Relaxed surfaces of NbV7Ti6S26 (P-3)

Miller indices refer to the conventional cell with roughly a = 12.2 Å, c = 5.9 Å. A slab's termination, or an adsorbate's site, needn't be the most stable one. Unless it was free, the lattice is the bulk crystal's, which may come from another functional.

A (0001) slab (2 Nb, 52 S, 12 Ti and 14 V atoms, net moment 21.2 μB), relaxed in RPBE with the first 40 atoms held:
80
Lattice="12.2902 0 0 -6.1451 10.6436 0 0 0 25.7011" pbc="T T F"
S 7.016 0.246 10.287
S 3.799 1.109 10.282
S 9.43 2.736 10.282
S 2.85 4.445 10.287
S -0.485 5.229 10.345
S 8.569 5.953 10.287
S 5.206 6.799 10.282
S 1.859 7.609 10.345
S -1.374 8.45 10.345
S 0.471 1.87 10.403
S 6.145 3.548 10.417
S -4.761 9.301 10.403
S 4.29 10.117 10.403
Nb 0 0 12.04
S 1.855 0.527 13.676
S 10.906 1.343 13.676
S 7.519 2.194 13.734
S 4.286 3.035 13.734
S 6.631 5.415 13.734
S 0 7.096 13.662
S 5.674 8.774 13.676
S 0.939 3.845 13.797
S -2.424 4.691 13.792
S 3.295 6.199 13.792
S -3.285 7.908 13.797
S 2.346 9.534 13.797
S -0.871 10.398 13.792
Ti -1.056 3.419 15.128
Ti 3.712 8.02 15.128
Ti -2.656 9.848 15.128
V 0 0 15.175
Ti 8.801 0.795 15.223
V 5.66 1.805 15.181
Ti 2.433 2.624 15.223
V 7.897 3.999 15.181
V 4.878 4.839 15.181
V 1.267 5.805 15.17
V -1.752 6.644 15.17
Ti 7.201 7.224 15.223
V 0.485 8.838 15.17
S 0 7.096 7.401
S 1.866 0.554 7.502
S 10.877 1.34 7.502
S 7.519 2.209 7.45
S 4.299 3.028 7.45
S 0.933 3.849 7.519
S -2.434 4.701 7.508
S 6.618 5.407 7.45
S 3.291 6.185 7.508
S -3.278 7.911 7.519
S 5.691 8.75 7.502
S 2.345 9.527 7.519
S -0.857 10.401 7.508
Ti -1.113 3.326 8.787
Ti 3.821 8.016 8.787
Ti -2.708 9.945 8.787
V 0 0 8.911
Ti 8.848 0.81 8.914
V 5.7 1.793 8.913
Ti 2.422 2.576 8.914
V 7.887 4.04 8.913
V 4.848 4.811 8.913
V 1.242 5.801 8.929
V -1.743 6.668 8.929
Ti 7.165 7.258 8.914
V 0.5 8.819 8.929
S 7.019 0.245 16.577
S 3.775 1.112 16.567
S 9.44 2.713 16.567
S 2.848 4.443 16.577
S -0.489 5.226 16.63
S 8.568 5.956 16.577
S 5.221 6.818 16.567
S 1.864 7.607 16.63
S -1.375 8.454 16.63
S 6.145 3.548 16.7
S 0.484 2.027 16.758
S -4.632 9.211 16.758
S 4.147 10.049 16.758
Nb 0 0 17.691

A (0001) slab (2 Nb, 52 S, 12 Ti and 14 V atoms, net moment 21.3 μB), relaxed in RPBE with the first 41 atoms held:
80
Lattice="12.2902 0 0 -6.1451 10.6436 0 0 0 25.7011" pbc="T T F"
Nb 0 0 6.76
S 0.484 2.027 7.694
S -4.632 9.211 7.694
S 4.147 10.049 7.694
S 6.145 3.548 7.751
S -0.489 5.226 7.821
S 1.864 7.607 7.821
S -1.375 8.454 7.821
S 7.019 0.245 7.874
S 3.775 1.112 7.884
S 9.44 2.713 7.884
S 2.848 4.443 7.874
S 8.568 5.956 7.874
S 5.221 6.818 7.884
Ti 8.801 0.795 9.228
Ti 2.433 2.624 9.228
Ti 7.201 7.224 9.228
V 0 0 9.276
V 5.66 1.805 9.271
Ti -1.056 3.419 9.323
V 7.897 3.999 9.271
V 4.878 4.839 9.271
V 1.267 5.805 9.281
V -1.752 6.644 9.281
Ti 3.712 8.02 9.323
V 0.485 8.838 9.281
Ti -2.656 9.848 9.323
S 7.519 2.194 10.717
S 4.286 3.035 10.717
S 0.939 3.845 10.654
S -2.424 4.691 10.659
S 6.631 5.415 10.717
S 3.295 6.199 10.659
S -3.285 7.908 10.654
S 2.346 9.534 10.654
S -0.871 10.398 10.659
S 1.855 0.527 10.775
S 10.906 1.343 10.775
S 0 7.096 10.79
S 5.674 8.774 10.775
Nb 0 0 12.412
S 0.462 1.894 13.99
S 6.145 3.548 14.041
S -4.736 9.296 13.99
S 4.273 10.097 13.99
S 3.85 1.128 14.136
S 9.388 2.77 14.136
S -0.496 5.235 14.132
S 5.197 6.745 14.136
S 1.859 7.596 14.132
S -1.363 8.456 14.132
S 7.027 0.247 14.192
S 2.846 4.434 14.192
S 8.562 5.962 14.192
V 0 0 15.466
Ti 8.868 0.824 15.526
V 5.717 1.797 15.55
Ti 2.425 2.551 15.526
V 7.875 4.053 15.55
V 4.842 4.794 15.55
Ti 7.142 7.268 15.526
Ti -1.14 3.349 15.634
V 1.23 5.778 15.556
V -1.756 6.69 15.556
Ti 3.815 7.982 15.634
V 0.527 8.82 15.556
Ti -2.675 9.957 15.634
S 1.856 0.542 16.9
S 10.893 1.337 16.9
S 0.921 3.824 16.926
S -3.294 7.935 16.926
S 5.686 8.765 16.9
S 2.373 9.529 16.926
S 7.535 2.21 17.007
S 4.291 3.013 17.007
S -2.441 4.698 16.954
S 6.609 5.421 17.007
S 3.297 6.18 16.954
S -0.856 10.409 16.954
S 0 7.096 17.08

A (0001) slab with H added as an adsorbate (1 H, 2 Nb, 52 S, 12 Ti and 14 V atoms, net moment 21 μB), relaxed in RPBE with the first 53 atoms held:
81
Lattice="12.2902 0 0 -6.1451 10.6436 0 0 0 25.7011" pbc="T T F"
S 7.519 2.209 6.2
S 4.299 3.028 6.2
S 6.618 5.407 6.2
S 0 7.096 6.151
S 1.866 0.554 6.252
S 10.877 1.34 6.252
S 0.933 3.849 6.269
S -2.434 4.701 6.258
S 3.291 6.185 6.258
S -3.278 7.911 6.269
S 5.691 8.75 6.252
S 2.345 9.527 6.269
S -0.857 10.401 6.258
Ti -1.113 3.326 7.537
Ti 3.821 8.016 7.537
Ti -2.708 9.945 7.537
V 0 0 7.661
Ti 8.848 0.81 7.664
V 5.7 1.793 7.663
Ti 2.422 2.576 7.664
V 7.887 4.04 7.663
V 4.848 4.811 7.663
V 1.242 5.801 7.679
V -1.743 6.668 7.679
Ti 7.165 7.258 7.664
V 0.5 8.819 7.679
S 7.016 0.246 9.037
S 3.799 1.109 9.032
S 9.43 2.736 9.032
S 2.85 4.445 9.037
S 8.569 5.953 9.037
S 5.206 6.799 9.032
S -0.485 5.229 9.095
S 1.859 7.609 9.095
S -1.374 8.45 9.095
S 0.471 1.87 9.153
S 6.145 3.548 9.167
S -4.761 9.301 9.153
S 4.29 10.117 9.153
Nb 0 0 10.79
S 1.855 0.527 12.426
S 10.906 1.343 12.426
S 0 7.096 12.412
S 5.674 8.774 12.426
S 7.519 2.194 12.484
S 4.286 3.035 12.484
S 0.939 3.845 12.547
S -2.424 4.691 12.542
S 6.631 5.415 12.484
S 3.295 6.199 12.542
S -3.285 7.908 12.547
S 2.346 9.534 12.547
S -0.871 10.398 12.542
V 0.007 0.027 13.855
Ti 8.721 0.85 13.937
Ti 2.49 2.63 13.934
Ti -1.057 3.455 13.863
V 1.263 5.801 13.93
V -1.749 6.634 13.925
Ti 7.189 7.126 13.933
Ti 3.658 7.977 13.864
V 0.485 8.834 13.928
Ti -2.592 9.814 13.866
V 5.666 1.8 13.969
V 7.901 4.017 13.966
V 4.852 4.817 13.973
S 7.005 0.25 15.339
S 3.78 1.108 15.305
S 9.437 2.719 15.307
S 2.85 4.44 15.328
S 8.57 5.946 15.341
S 5.218 6.816 15.303
S 0.479 1.928 15.411
S -0.488 5.228 15.386
S 1.858 7.602 15.393
S -1.365 8.445 15.391
S 6.142 3.547 15.479
S -4.662 9.238 15.473
S 4.18 10.092 15.466
Nb 6.14 10.62 16.551
H 0.243 0.927 18.063

A (0001) slab with H added as an adsorbate (1 H, 2 Nb, 52 S, 12 Ti and 14 V atoms, net moment 22.2 μB), relaxed in RPBE with the first 41 atoms held:
81
Lattice="12.2902 0 0 -6.1451 10.6436 0 0 0 25.7011" pbc="T T F"
Nb 0 0 6.76
S 0.484 2.027 7.694
S -4.632 9.211 7.694
S 4.147 10.049 7.694
S 6.145 3.548 7.751
S -0.489 5.226 7.821
S 1.864 7.607 7.821
S -1.375 8.454 7.821
S 7.019 0.245 7.874
S 3.775 1.112 7.884
S 9.44 2.713 7.884
S 2.848 4.443 7.874
S 8.568 5.956 7.874
S 5.221 6.818 7.884
Ti 8.801 0.795 9.228
Ti 2.433 2.624 9.228
Ti 7.201 7.224 9.228
V 0 0 9.276
V 5.66 1.805 9.271
Ti -1.056 3.419 9.323
V 7.897 3.999 9.271
V 4.878 4.839 9.271
V 1.267 5.805 9.281
V -1.752 6.644 9.281
Ti 3.712 8.02 9.323
V 0.485 8.838 9.281
Ti -2.656 9.848 9.323
S 7.519 2.194 10.717
S 4.286 3.035 10.717
S 0.939 3.845 10.654
S -2.424 4.691 10.659
S 6.631 5.415 10.717
S 3.295 6.199 10.659
S -3.285 7.908 10.654
S 2.346 9.534 10.654
S -0.871 10.398 10.659
S 1.855 0.527 10.775
S 10.906 1.343 10.775
S 0 7.096 10.79
S 5.674 8.774 10.775
Nb 0 0 12.412
S 0.502 1.848 14.037
S -4.665 9.246 13.96
S 3.876 1.13 14.142
S 6.158 3.556 14.069
S -0.463 5.281 14.116
S 5.233 6.751 14.145
S 1.873 7.625 14.134
S -1.342 8.455 14.133
S 4.336 10.1 14.059
S 7.006 0.244 14.162
S 9.431 2.75 14.223
S 2.868 4.447 14.191
S 8.587 5.952 14.213
Ti 2.418 2.555 15.5
V -5.943 10.484 15.468
Ti 8.697 0.827 15.552
V 5.661 1.828 15.574
Ti -1.066 3.584 15.62
V 7.895 4.058 15.571
V 4.842 4.813 15.568
V 1.331 5.845 15.578
V -1.74 6.714 15.585
Ti 7.163 7.225 15.558
Ti 3.84 8.028 15.594
V 0.516 8.84 15.589
Ti -2.639 9.926 15.63
S 10.948 1.32 16.736
S 1.907 0.53 16.929
S 0.946 3.835 16.939
S 5.723 8.743 16.933
S 2.386 9.535 16.947
S 4.288 3.027 17.025
S -2.413 4.732 17.021
S 6.622 5.424 17.042
S 3.32 6.212 16.96
S -3.266 7.935 16.95
S -0.854 10.419 16.976
S 7.522 2.218 17.052
S 0.032 7.121 17.103
H 11.058 1.251 18.086

A (0001) slab (2 Nb, 52 S, 12 Ti and 14 V atoms, net moment 21.8 μB), relaxed in RPBE with the first 53 atoms held:
80
Lattice="12.2902 0 0 -6.1451 10.6436 0 0 0 25.7011" pbc="T T F"
S 7.519 2.209 6.2
S 4.299 3.028 6.2
S 6.618 5.407 6.2
S 0 7.096 6.151
S 1.866 0.554 6.252
S 10.877 1.34 6.252
S 0.933 3.849 6.269
S -2.434 4.701 6.258
S 3.291 6.185 6.258
S -3.278 7.911 6.269
S 5.691 8.75 6.252
S 2.345 9.527 6.269
S -0.857 10.401 6.258
Ti -1.113 3.326 7.537
Ti 3.821 8.016 7.537
Ti -2.708 9.945 7.537
V 0 0 7.661
Ti 8.848 0.81 7.664
V 5.7 1.793 7.663
Ti 2.422 2.576 7.664
V 7.887 4.04 7.663
V 4.848 4.811 7.663
V 1.242 5.801 7.679
V -1.743 6.668 7.679
Ti 7.165 7.258 7.664
V 0.5 8.819 7.679
S 7.016 0.246 9.037
S 3.799 1.109 9.032
S 9.43 2.736 9.032
S 2.85 4.445 9.037
S 8.569 5.953 9.037
S 5.206 6.799 9.032
S -0.485 5.229 9.095
S 1.859 7.609 9.095
S -1.374 8.45 9.095
S 0.471 1.87 9.153
S 6.145 3.548 9.167
S -4.761 9.301 9.153
S 4.29 10.117 9.153
Nb 0 0 10.79
S 1.855 0.527 12.426
S 10.906 1.343 12.426
S 0 7.096 12.412
S 5.674 8.774 12.426
S 7.519 2.194 12.484
S 4.286 3.035 12.484
S 0.939 3.845 12.547
S -2.424 4.691 12.542
S 6.631 5.415 12.484
S 3.295 6.199 12.542
S -3.285 7.908 12.547
S 2.346 9.534 12.547
S -0.871 10.398 12.542
V 0 0.001 13.924
Ti 8.721 0.856 13.926
Ti 2.526 2.662 13.926
Ti -1.061 3.491 13.858
V 1.264 5.806 13.928
V -1.749 6.645 13.928
Ti 7.188 7.124 13.926
Ti 3.652 7.979 13.858
V 0.484 8.836 13.929
Ti -2.591 9.816 13.858
V 5.68 1.794 13.977
V 7.896 4.022 13.977
V 4.859 4.826 13.976
S 7.011 0.247 15.342
S 3.774 1.108 15.304
S 9.443 2.714 15.304
S 2.854 4.448 15.342
S 8.571 5.948 15.342
S 5.218 6.821 15.303
S -0.487 5.233 15.395
S 1.857 7.605 15.395
S -1.37 8.45 15.395
S 0.5 2.022 15.493
S 6.145 3.548 15.487
S -4.645 9.199 15.495
S 4.145 10.065 15.495
Nb 0 0 16.418
